Relaxed structures: Fm-3m PaAs(100) on F-43m BeTe(100)

2 cells of PaAs(100) on 2 of BeTe(100), with [010] along [001]; the film is strained by −2.1% and −2.1% in the plane and +0.8% along its normal. The learned potential PET-MAD placed the film on the substrate, for up to three pairs of terminations. DFT then relaxed up to 6 Å on each side of the interface, with the rest of the substrate held and the rest of the film rigid, and the same atoms of each slab alone.

The interface (8 As, 14 Be, 8 Pa and 14 Te atoms), relaxed in r2SCAN+rVV10:
44
Lattice="3.9915 3.9915 0 -3.9915 3.9915 0 0 0 43.2" pbc="T T F"
Te -1.991 3.789 7.177
Te 1.998 4.192 7.179
Be -1.915 5.987 7.422
Be 0.003 0.01 8.642
Be 0.004 3.984 8.644
Te 0.015 1.995 10.1
Te -0.015 5.99 10.091
Be -1.996 1.996 11.497
Be 1.996 1.996 11.497
Te -1.996 3.992 12.909
Te 1.996 3.992 12.909
Be 0 0 14.32
Be 0 3.991 14.32
Te 0 1.996 15.731
Te 0 5.987 15.731
Be -1.996 1.996 17.142
Be 1.996 1.996 17.142
Te -1.996 3.992 18.553
Te 1.996 3.992 18.553
Be 0 0 19.958
Be 0 3.992 19.957
Te 0 1.996 21.366
Te 0 5.989 21.366
Be -1.996 1.997 22.775
Be 1.996 1.997 22.775
Te -2.067 3.993 24.175
Te 2.067 3.993 24.174
Be 0 3.996 25.336
As 0.001 2.062 26.974
As 0.001 5.941 26.973
Pa -2.065 4.002 27.322
Pa 2.066 4.002 27.322
Pa 0 2.006 29.991
Pa 0 6.003 29.99
As -1.991 4.005 30.175
As 1.991 4.005 30.175
As -0.004 2.01 32.889
As -0.004 6.002 32.889
Pa -1.995 4.005 33.033
Pa 1.996 4.005 33.033
Pa -0.005 1.992 35.645
Pa -0.005 5.983 35.645
As -2.005 3.982 36.067
As 1.986 3.982 36.067

The strained slab of Fm-3m PaAs(100) alone (8 As and 8 Pa atoms), relaxed in r2SCAN+rVV10:
16
Lattice="3.9915 3.9915 0 -3.9915 3.9915 0 0 0 22.4" pbc="T T F"
As -0.004 2.016 6.619
As -0.004 6.007 6.619
Pa -2 4.01 7.057
Pa 1.991 4.01 7.057
Pa -0.003 2.023 9.668
Pa -0.003 6.014 9.668
As -1.998 4.019 9.863
As 1.993 4.019 9.863
As -0.005 2.027 12.572
As -0.005 6.019 12.572
Pa -1.996 4.022 12.715
Pa 1.995 4.022 12.715
Pa -0.006 2.009 15.328
Pa -0.006 6 15.328
As -2.006 3.999 15.75
As 1.985 3.999 15.75

The interface (8 As, 14 Be, 8 Pa and 14 Te atoms), relaxed in r2SCAN+rVV10:
44
Lattice="3.9915 3.9915 0 -3.9915 3.9915 0 0 0 46.08" pbc="T T F"
Te -1.99 3.984 7.035
Be -3.439 3.992 8.793
Be -0.546 3.994 8.8
Te 0 1.996 10.045
Te 0.002 5.991 10.047
Be 1.996 2.022 11.47
Be 1.996 5.963 11.47
Te -1.996 3.992 12.873
Te 1.996 3.992 12.873
Be 0 0 14.284
Be 0 3.991 14.284
Te 0 1.996 15.695
Te 0 5.987 15.695
Be -1.996 1.996 17.106
Be 1.996 1.996 17.106
Te -1.996 3.992 18.518
Te 1.996 3.992 18.518
Be 0 0 19.929
Be 0 3.991 19.929
Te 0 1.997 21.347
Te -0.005 5.988 21.322
Be -1.979 5.989 22.744
Be 1.974 5.989 22.729
Te -2.005 3.986 24.161
Te 1.988 4.003 24.161
Be -0.009 0.537 25.373
Be -0.009 3.465 25.372
Te 0.158 2.002 27.15
As -2.228 4.004 30.031
As 1.762 4.032 30.03
Pa -0.225 2.022 30.311
Pa -0.244 6.015 30.386
Pa -2.223 4.023 33.034
Pa 1.769 4.018 33.034
As -0.23 2.025 33.179
As -0.224 6.016 33.195
As -2.224 4.022 35.917
As 1.767 4.022 35.917
Pa -0.224 2.024 36.06
Pa -0.224 6.016 36.06
Pa -2.226 4.003 38.673
Pa 1.766 4.003 38.673
As -0.235 2.002 39.095
As -0.235 5.993 39.095
